Relaxed structures from a DFT study of the gas-phase oxidative addition Ru(CO)4 + CH3OH → RuH(CH3O)(CO)4

They can include metastable forms and fragments. Learned potentials proposed many of the starting structures.

A free molecule (5 C, 4 H, 5 O and 1 Ru atoms, singlet), relaxed in ωB97X-D3(BJ):
15
pbc="F F F"
Ru 0.395 -0.555 0.273
C -1.259 1.727 -0.711
H -2.172 1.347 -0.205
H -0.781 2.444 -0.008
H -1.589 2.305 -1.596
O -0.397 0.71 -1.133
C 1.327 -1.405 -1.305
O 1.837 -1.86 -2.207
C 1.7 0.877 0.564
O 2.378 1.77 0.725
C 1.1 -1.704 1.628
O 1.493 -2.365 2.47
C -1.299 -1.522 0.084
O -2.324 -1.987 -0.026
H -0.409 0.216 1.445

The reactants' complex (5 C, 4 H, 5 O and 1 Ru atoms, singlet), relaxed in ωB97X-D3(BJ):
15
pbc="F F F"
Ru -0.239 -0.9 -0.005
C 0.649 -1.449 1.582
O 1.083 -1.937 2.528
C 1.183 -1.65 -1.114
O 2.018 -2.051 -1.775
C -1.503 -2.064 -0.801
O -2.236 -2.878 -1.15
C -1.647 -0.057 1.026
O -2.466 0.476 1.616
C 0.702 2.257 -0.035
H -0.159 2.531 0.597
H 1.505 1.872 0.606
H 1.061 3.144 -0.582
O 0.368 1.203 -0.943
H -0.319 1.503 -1.548
